Relaxed structures: P6/mmm MgB2(10-11) on Fm-3m TiN(100)

2 cells of MgB2(10-11) on 3 of TiN(100), with [1-210] along [011]; the film is strained by +2.3% and −2.4% in the plane and −0.4% along its normal. The learned potential PET-MAD placed the film on the substrate, for up to three pairs of terminations. DFT then relaxed up to 6 Å on each side of the interface, with the rest of the substrate held and the rest of the film rigid, and the same atoms of each slab alone.

The interface (24 B, 12 Mg, 18 N and 18 Ti atoms), relaxed in r2SCAN+rVV10:
72
Lattice="2.9929 0 0 0 8.9787 0 0 0 38.4" pbc="T T F"
N 0.001 0 7.395
N 0.001 2.993 7.395
N 0.001 5.985 7.395
Ti 1.496 1.494 7.577
Ti 1.496 4.487 7.577
Ti 1.496 7.48 7.577
N 1.496 1.495 9.558
Ti 2.991 2.991 9.579
N 1.496 4.488 9.558
Ti 2.991 5.984 9.579
N 1.496 7.481 9.558
Ti 2.991 8.977 9.579
Ti 1.494 1.496 11.659
N 2.992 2.992 11.688
Ti 1.494 4.489 11.659
N 2.992 5.984 11.688
Ti 1.494 7.482 11.659
N 2.992 8.977 11.688
N 1.495 7.474 13.742
Ti 2.991 0.01 13.789
N 1.495 1.504 13.775
Ti 2.991 2.988 13.798
N 1.495 4.486 13.774
Ti 2.991 5.981 13.779
Ti 1.495 7.439 15.821
Ti 1.495 1.553 15.871
N 2.991 3.017 15.938
Ti 1.495 4.5 15.904
N 2.991 5.979 15.914
N 2.991 8.977 15.86
Ti 2.991 8.928 17.787
N 1.495 7.524 17.935
N 1.495 4.495 18.04
N 1.495 1.462 18.093
Ti 2.991 2.994 18.058
Ti 2.991 6.027 18.078
B 1.495 1.793 19.621
Mg 1.495 4.264 20.304
B 2.992 6.141 20.346
B 2.992 2.25 20.437
Mg 2.992 8.485 20.588
B 1.495 6.584 20.851
B 2.992 3.178 22.008
B 1.495 7.79 22.262
Mg 1.495 1.28 22.497
Mg 2.992 5.689 22.607
B 1.495 3.709 22.793
B 2.992 8.284 22.898
B 1.495 4.791 24.235
B 2.992 0.388 24.302
Mg 2.992 2.858 24.61
Mg 1.495 7.373 24.655
B 1.495 0.901 24.987
B 2.992 5.39 24.987
B 1.496 1.993 26.39
B 2.992 6.482 26.39
Mg 2.99 0.017 26.716
Mg 1.494 4.506 26.716
B 2.991 2.552 27.079
B 1.495 7.042 27.079
B 2.99 3.644 28.498
B 1.494 8.134 28.498
Mg 1.493 1.66 28.748
Mg 2.989 6.149 28.748
B 1.494 4.126 29.177
B 2.99 8.616 29.177
B 2.99 0.752 30.714
B 1.494 5.241 30.714
Mg 2.988 3.255 30.956
Mg 1.491 7.744 30.956
B 1.495 1.223 31.082
B 2.991 5.712 31.082

The strained slab of P6/mmm MgB2(10-11) alone (24 B and 12 Mg atoms), relaxed in r2SCAN+rVV10:
36
Lattice="2.9929 0 0 0 8.9787 0 0 0 24" pbc="T T F"
B 1.497 1.766 6.541
B 0 6.256 6.541
Mg 1.497 4.22 6.706
Mg 0 8.71 6.706
B 0 2.226 6.897
B 1.497 6.716 6.897
B 0.001 3.337 8.496
B 1.497 7.826 8.496
Mg 1.497 1.298 8.906
Mg 0.001 5.788 8.906
B 1.497 3.796 9.151
B 0.001 8.286 9.151
B 0.001 0.42 10.61
B 1.497 4.909 10.61
Mg 0.001 2.937 10.959
Mg 1.497 7.426 10.959
B 1.497 0.963 11.302
B 0.001 5.452 11.302
B 1.498 2.054 12.705
B 0.001 6.544 12.705
Mg 2.992 0.079 13.031
Mg 1.496 4.568 13.031
B 0 2.614 13.394
B 1.497 7.103 13.394
B 2.992 3.706 14.813
B 1.496 8.195 14.813
Mg 1.495 1.722 15.063
Mg 2.991 6.211 15.063
B 1.496 4.188 15.492
B 2.992 8.677 15.492
B 2.992 0.813 17.029
B 1.496 5.303 17.029
Mg 2.99 3.316 17.271
Mg 1.493 7.806 17.271
B 1.497 1.284 17.396
B 0 5.774 17.396
